Relaxed structures: amorphous Ge24As18Se44.1Te13.9

A learned potential made each cell by melting and quenching, and set its density. DFT then relaxed only the atoms.

A cell of the glass (As14Ge19Se35Te11), relaxed in r2SCAN-D3:
79
Lattice="13.5205 0 0 0 13.5205 0 0 0 13.5205" pbc="T T T"
Ge 9.004 1.103 0.077
Se 10.64 9.464 0.204
Se 11.154 5.699 0.515
Ge 5.473 0.387 0.834
Ge 4.062 6.624 1.678
Se 1.968 5.499 1.81
Ge 10.566 7.671 1.758
Se 3.701 8.986 1.812
Ge 1.908 0.876 2.051
Te 4.143 2.151 2.147
Se 9.801 1.141 2.331
As 7.368 10.647 2.3
Se 8.37 7.16 2.512
Se 2.074 12.075 2.576
Se 6.508 12.885 2.722
Se 0.225 2.238 3.068
Te 8.491 3.092 3.31
Se 12.143 8.654 3.307
Ge 5.351 9.627 3.39
Se 12.071 4.967 3.532
Se 5.275 5.703 3.54
Te 11.812 12.746 3.783
Ge 0.711 12.184 4.522
As 8.434 10.414 4.613
Ge 13.209 6.691 4.706
Ge 5.985 7.643 4.688
Ge 10.963 10.483 4.672
As 8.463 7.897 4.804
Ge 10.198 4.359 4.996
Se 4.4 11.084 5.063
Ge 0.45 2.217 5.441
Se 0.913 10.057 5.588
Te 4.546 2.899 5.902
Se 1.625 0.253 6.054
Se 11.683 2.474 6.33
Se 7.545 0.691 6.571
As 7.386 4.874 6.68
As 5.867 10.045 6.682
Te 1.612 4.114 6.792
Se 5.008 7.767 6.835
As 12.356 9.92 6.806
Se 11.972 6.773 7.041
As 8.481 2.756 7.519
As 5.427 0.981 7.631
Ge 12.613 4.455 7.57
Se 9.085 9.691 7.799
As 5.286 4.455 7.913
Se 12.471 11.825 8.282
Ge 10.006 7.559 8.477
Te 8.301 5.693 9.012
Se 1.544 9.061 8.994
Te 5.249 11.041 8.999
As 6.471 2.667 9.192
Se 9.925 0.439 9.337
Ge 0.914 11.273 9.613
Te 2.308 0.028 9.655
Ge 7.79 10.646 9.672
Se 3.242 6.353 9.933
Se 13.176 2.083 10.106
Te 12.232 4.463 10.111
Se 11.322 8.081 10.387
As 8.111 13.021 10.574
As 2.697 8.411 11.038
Te 3.999 2.65 11.067
As 11.514 0.676 11.174
Se 7.421 9.055 11.395
Ge 3.396 5.002 11.889
Ge 9.57 8.261 11.981
Se 0.691 11.127 12.022
Ge 2.174 13.013 12.188
Se 10.488 2.492 12.341
Se 0.908 7.7 12.551
Se 9.088 12.398 12.693
Te 8.94 5.891 12.813
Se 6.845 1.922 13.097
As 1.205 5.369 13.063
Se 4.266 12.233 13.117
Se 5.17 5.974 13.199
Se 1.04 1.208 13.367

A cell of the glass (As14Ge19Se35Te11), relaxed in r2SCAN-D3:
79
Lattice="13.5205 0 0 0 13.5205 0 0 0 13.5205" pbc="T T T"
Te 12.152 5.789 0.055
Ge 1.325 9.814 0.64
Ge 0.952 6.735 0.724
As 10.343 1.291 0.885
Se 9.523 12.533 0.864
Se 2.913 11.4 1.197
Ge 0.916 13.019 1.183
Te 2.839 5.019 1.294
Ge 11.524 11.251 1.359
Se 10.506 9.127 1.715
Ge 1.146 3.17 1.953
Se 8.872 4.525 2.322
Se 0.673 8.403 2.418
Te 4.779 7.752 2.511
Ge 8.762 2.146 2.573
As 6.71 9.597 2.642
Se 6.534 1.264 2.667
Se 2.526 1.355 2.79
Se 12.857 12.173 3.028
Se 12.885 4.03 3.213
Se 8.068 8.215 4.099
Te 5.343 11.151 4.297
As 9.333 12.683 4.418
Ge 6.902 13.185 4.42
Se 9.83 1.518 4.645
Ge 6.068 7.06 4.704
Se 6.321 4.71 5.057
As 2.484 1.41 5.249
Se 2.684 3.898 5.239
Ge 0.048 3.846 5.559
Se 10.115 4.987 5.562
Te 0.011 1.155 5.844
Te 12.924 7.295 6.008
Se 5.892 0.777 6.307
Se 2.732 7.255 6.404
Te 10.814 8.998 6.373
As 4.887 8.225 6.533
Ge 8.04 4.936 6.673
Se 9.142 11.905 6.732
Ge 2.88 5.078 7.403
As 10.818 3.761 7.562
As 10.839 13.262 7.804
Se 8 6.934 7.999
Se 12.822 11.959 8.093
Se 8.544 3.124 8.157
Ge 5.685 6.859 8.355
As 6.328 13.163 8.436
Se 4.889 4.635 8.521
Ge 13.008 6.51 8.489
Ge 11.739 9.923 8.616
As 4.573 11.28 8.796
As 0.955 4.524 8.858
Se 10.993 5.488 9.254
Se 5.206 1.468 9.521
Te 1.15 1.158 9.8
Se 13.212 8.479 9.812
As 9.649 12.756 9.948
As 6.274 9.933 9.963
Se 9.893 10.393 10.089
Te 12.083 2.097 10.344
Se 4.88 7.967 10.299
Se 3.348 11.92 10.849
Se 1.977 4.931 11.004
Se 11.49 13.38 11.384
Ge 4.725 0.292 11.497
Ge 1.816 2.639 11.804
As 9.207 6.901 12.229
Te 9.177 2.463 12.329
Ge 5.306 10.645 12.26
Se 6.592 12.81 12.425
Se 1.882 8.155 12.566
Te 6.068 4.781 12.75
Se 3.725 1.826 12.992
Ge 5.442 7.35 13.037
Se 13.091 11.093 13.045
As 11.198 8.149 13.1
Se 7.654 8.4 13.203
Se 0.039 2.562 13.444
Ge 8.53 4.76 13.474

A cell of the glass (As14Ge19Se35Te11), relaxed in r2SCAN-D3:
79
Lattice="13.5205 0 0 0 13.5205 0 0 0 13.5205" pbc="T T T"
Ge 2.245 0.455 0.149
Se 2.71 5.584 0.591
Se 13.038 11.158 1.108
As 11 4.649 1.158
Se 3.176 2.278 1.313
Se 9.857 8.585 1.43
Te 3.312 12.062 1.501
Se 0.035 7.612 1.743
Se 8.789 4.38 2.035
Ge 11.387 6.867 2.117
Se 7.411 12.219 2.103
Se 12.935 1.204 2.205
As 4.434 6.108 2.216
As 11.573 12.712 2.241
Te 9.032 1.797 2.281
Ge 4.009 0.688 2.947
Ge 6.614 0.839 2.988
Se 0.757 4.419 3.435
As 8.773 9.368 3.377
Se 3.194 7.59 3.588
Se 4.801 4.132 3.68
Ge 0.886 6.851 3.927
As 8.471 7.152 4.4
Se 0.859 11.225 4.353
Ge 2.661 3.683 4.535
Te 10.972 6.246 4.611
As 12.241 12.291 4.615
Se 2.332 1.407 5.095
Te 10.353 10.502 5.23
Ge 12.54 8.399 5.33
Te 7.027 0.369 5.568
Te 5.639 11.559 5.937
Se 11.919 2.513 6.118
Se 8.098 4.05 6.155
Se 8.194 8.034 6.57
Ge 0.703 2.429 6.701
Ge 1.555 11.073 6.68
Te 2.04 4.782 6.933
Se 2.036 8.79 7.195
Se 4.991 6.434 7.346
Ge 7.302 5.956 7.353
Se 12.049 7.513 7.568
Te 3.594 12.431 7.57
Se 13.16 11.335 8.084
Ge 11.069 2.809 8.333
As 8.541 3.193 8.409
Ge 0.058 8.995 8.539
Se 9.567 13.296 8.723
Se 1.216 1.596 8.911
Ge 2.878 3.306 8.987
Se 5.102 2.547 9.261
Se 12.324 4.593 9.342
Se 8.387 5.392 9.406
As 11.462 0.794 9.754
Ge 5.1 6.164 9.841
Se 10.312 9.68 9.794
Se 6.721 11.489 9.913
Ge 9.049 11.629 10.379
Se 2.651 5.141 10.536
Se 4.206 8.339 10.671
As 0.204 8.239 10.873
Se 3.117 0.379 11.424
Se 10.285 2.051 11.476
Ge 11.876 3.795 11.51
Ge 4.716 2.099 11.633
As 11.577 9.195 11.804
Te 1.552 10.221 11.885
As 5.743 11.166 12.067
As 12.716 11.398 12.233
Ge 4.031 4.384 12.506
Se 10.753 5.618 12.499
Se 9.467 12.192 12.625
Se 0.319 3.23 12.788
Te 6.355 5.594 12.8
As 5.025 7.951 12.905
Se 7.029 9.325 12.919
Te 6.874 1.815 13.064
Ge 7.21 12.728 13.318
As 13.331 0.955 13.367

A cell of the glass (As14Ge19Se34Te11), relaxed in r2SCAN-D3:
78
Lattice="13.4597 0 0 0 13.4597 0 0 0 13.4597" pbc="T T T"
Ge 11.826 0.46 0.029
Se 2.806 11.162 0.005
Se 0.728 8.122 0.141
Se 8.353 3.786 0.28
Se 5.018 1.021 0.536
Ge 2.24 6.306 0.642
Se 0.616 0.84 0.744
Ge 12.693 6.567 1.122
Se 0.568 4.634 1.208
Ge 9.394 5.544 1.507
Se 10.26 0.374 1.83
Te 7.133 11.289 1.93
Ge 9.199 2.467 2.067
As 12.133 9.502 2.438
Ge 6.001 0.082 2.487
Te 3.548 7.106 2.727
Te 7.943 7.391 2.663
Se 10.603 4.159 3.033
As 5.141 5.025 2.98
Se 0.847 10.469 2.957
Se 12.254 7.277 3.347
Se 3.643 3.221 3.562
Te 7.361 1.919 3.796
Se 4.069 12.951 3.82
Te 13.35 0.639 4.34
Se 11.011 10.571 4.296
Ge 13.151 11.574 4.689
As 8.287 6.323 5.007
Ge 5.911 5.771 5.269
Te 3.917 9.548 5.539
Te 7.559 10.669 5.501
Ge 3.602 3.433 5.913
Se 2.152 5.316 6.187
As 1.34 8.814 6.184
Ge 4.299 13.288 6.184
Se 10.098 1.232 6.285
Se 12.561 3.629 6.436
As 10.127 3.652 6.458
Ge 8.249 8.344 6.461
As 12.493 1.225 6.754
Se 5.728 3.943 6.838
Se 11.703 6.845 6.819
Ge 4.855 7.357 6.857
Se 0.557 10.989 6.859
Se 6.518 0.249 7.027
Se 2.773 1.495 7.002
As 10.515 8.91 7.365
As 3.999 11.234 7.554
As 6.511 11.382 7.839
As 3.058 6.207 8.244
Se 6.696 7.965 8.254
Se 1.686 8.16 8.463
Te 9.51 4.18 9.049
Ge 8.335 1.232 9.089
Ge 11.142 6.212 9.072
Te 0.862 4.014 9.696
Se 10.214 8.314 9.699
As 11.071 0.411 9.796
Se 9.084 12.473 9.795
Ge 12.512 11.777 10.209
Se 1.151 13.081 10.442
Se 3.681 2.398 10.492
Se 12.973 6.029 10.535
Se 4.879 12.417 10.54
Ge 5.722 3.826 10.63
Ge 3.561 10.377 11.216
Se 7.24 1.835 11.28
Se 11.076 1.813 11.723
Te 7.66 9.738 11.773
As 2.154 3.539 11.914
As 3.373 5.734 12.002
Ge 6.197 13.32 12.253
Te 5.29 8.821 12.679
Ge 1.095 12.509 12.718
Se 12.158 11.62 12.762
Se 5.303 4.709 12.953
As 8.117 11.971 13.078
Se 10.714 6.612 13.309

A cell of the glass (As14Ge19Se35Te11), relaxed in r2SCAN-D3:
79
Lattice="13.5205 0 0 0 13.5205 0 0 0 13.5205" pbc="T T T"
Se 10.022 6.276 0.164
As 7.195 3.565 0.365
Se 11.255 2.487 0.472
Se 6.926 9.941 0.54
Te 3.442 3.529 0.625
Ge 2.422 5.902 1.199
As 9.111 10.703 1.287
Te 8.67 13.253 1.351
Te 13.423 6.129 1.551
Se 0.313 11.105 1.631
Se 4.1 10.499 1.992
Te 5.344 0.977 2.353
Ge 7.311 4.935 2.414
Te 7.989 7.512 2.848
As 3.634 2.792 3.119
Ge 2.131 10.986 3.094
Se 3.445 6.607 3.241
Ge 5.051 4.823 3.425
Se 11.092 8.788 3.44
As 9.115 10.169 3.669
Ge 12.72 10.449 3.664
Se 8.336 3.202 3.807
As 5.709 10.584 3.817
Ge 1.036 3.894 4.252
Se 11.802 12.448 4.512
Se 2.368 12.973 4.488
Ge 4.903 12.983 4.467
Se 1.19 9.455 4.716
Se 12.502 2.369 4.798
Se 8.389 13.316 5.039
Ge 7.575 7.275 5.366
As 4.792 9.154 5.445
Se 13.296 5.766 5.737
Se 5.826 5.508 5.753
Ge 7.949 4.203 5.875
Se 2.591 3.614 6.229
Ge 13.07 0.177 6.266
Se 9.379 6.024 6.371
Ge 1.307 11.643 6.449
Se 4.926 0.804 6.502
Se 6.92 9.239 6.505
As 11.971 3.8 6.662
As 9.666 12.095 6.757
Ge 7.25 0.699 6.915
As 1.885 5.748 6.933
Se 11.113 0.225 7.753
Se 8.011 2.822 7.755
Te 3.374 11.42 8.09
Se 13.305 2.887 8.447
Se 7.937 12.596 8.482
Se 13.204 9.955 8.552
Ge 0.647 5.045 9.042
Se 12.019 6.053 9.08
Se 9.8 8.774 9.248
Se 2.87 7.842 9.395
Te 6.364 7.131 9.453
Ge 1.84 10.005 9.608
As 8.901 6.563 9.709
Ge 12.083 8.299 9.858
Se 6.254 9.518 10.455
As 12.71 0.178 10.939
Se 9.723 3.46 10.896
As 2.423 13.171 10.958
Te 6.404 1.435 11.237
As 3.376 6.326 11.208
Se 1.441 4.749 11.287
Ge 10.837 1.575 11.833
Se 1.861 10.935 11.779
As 8.057 9.455 12.027
Te 11.448 11.684 12.025
Te 8.876 13.115 12.023
Ge 8.326 6.932 12.074
Se 12.83 8.282 12.065
Te 4.782 12.927 12.151
Se 6.581 5.261 12.264
Ge 12.517 5.829 12.441
Se 0.906 0.834 12.511
Ge 9.521 3.946 13.238
Se 3.138 7.614 13.173

A cell of the glass (As14Ge19Se35Te11), relaxed in r2SCAN-D3:
79
Lattice="13.5205 0 0 0 13.5205 0 0 0 13.5205" pbc="T T T"
As 2.929 9.845 0.199
Se 10.753 10.829 0.344
Ge 9.546 4.829 0.401
Se 5.826 8.249 0.398
Ge 13.054 0.458 0.541
Se 0.142 2.792 1.632
Se 3.269 6.071 1.704
Ge 7.666 13.219 1.925
Se 3.95 2.163 2.07
Ge 11.385 11.799 2.405
Te 1.105 9.354 2.521
Se 12.702 6.345 2.598
Se 0.036 12.633 2.572
Se 9.731 4.186 2.697
Ge 9.155 9.069 2.732
Se 10.011 0.217 2.763
Te 7.128 10.839 2.922
Ge 12.079 4.09 3.007
Ge 1.49 6.849 3.075
Te 3.614 12.436 3.117
Ge 2.04 3.321 3.17
As 3.352 9.908 3.925
Se 10.952 10.356 4.242
Te 7.648 7.384 4.307
Se 3.956 5.106 5.043
Ge 9.615 12.479 5.037
Se 5.275 1.722 5.16
Se 8.606 1.934 5.295
Se 12.268 3.818 5.394
Te 1.677 1.665 5.491
As 1.824 6.111 5.474
As 3.715 13.433 5.52
Se 6.318 9.12 5.71
Se 2.228 10.269 5.994
Se 11.851 13.432 5.996
Ge 10.843 2.039 6.166
As 3.78 3.157 6.479
Ge 2.714 8.095 6.849
Te 8.437 5.745 7.37
As 10.102 8.504 7.461
Ge 7.988 2.098 7.6
As 6.459 4.016 7.63
Te 5.186 7.878 7.609
Te 12.01 10.32 7.858
Se 12.335 6.215 7.967
As 10.126 12.157 8.03
Se 10.209 2.358 8.453
Se 6.884 0.227 8.605
Te 8.264 10.06 8.552
Se 2.388 4.779 8.726
Se 1.801 8.439 9.057
Se 3.248 1.12 9.351
Ge 0.729 6.369 9.406
As 10.892 7.386 9.536
As 9.122 5.633 9.904
Se 6.082 3.87 9.978
Ge 5.512 1.551 10.054
Ge 1.979 2.964 10.247
Se 13.326 2.177 10.372
As 10.957 12.267 10.407
Se 7.277 7.16 10.488
Ge 11.932 4.318 10.791
As 9.586 10.143 10.855
As 1.901 11.781 11.237
Se 3.984 10.802 11.543
Se 0.107 6.025 11.61
Te 9.665 0.572 11.7
Se 7.63 10.851 11.964
Se 2.816 3.753 12.322
Te 5.865 0.866 12.522
Se 0.81 10.135 12.616
Ge 7.355 6.782 12.816
Se 11.234 3.528 13.039
As 3.643 7.454 13.239
Ge 3.523 1.736 13.301
Se 1.999 13.399 13.331
Se 9.635 7.149 13.423
Ge 8.852 12.298 13.437
Se 7.221 4.497 13.457
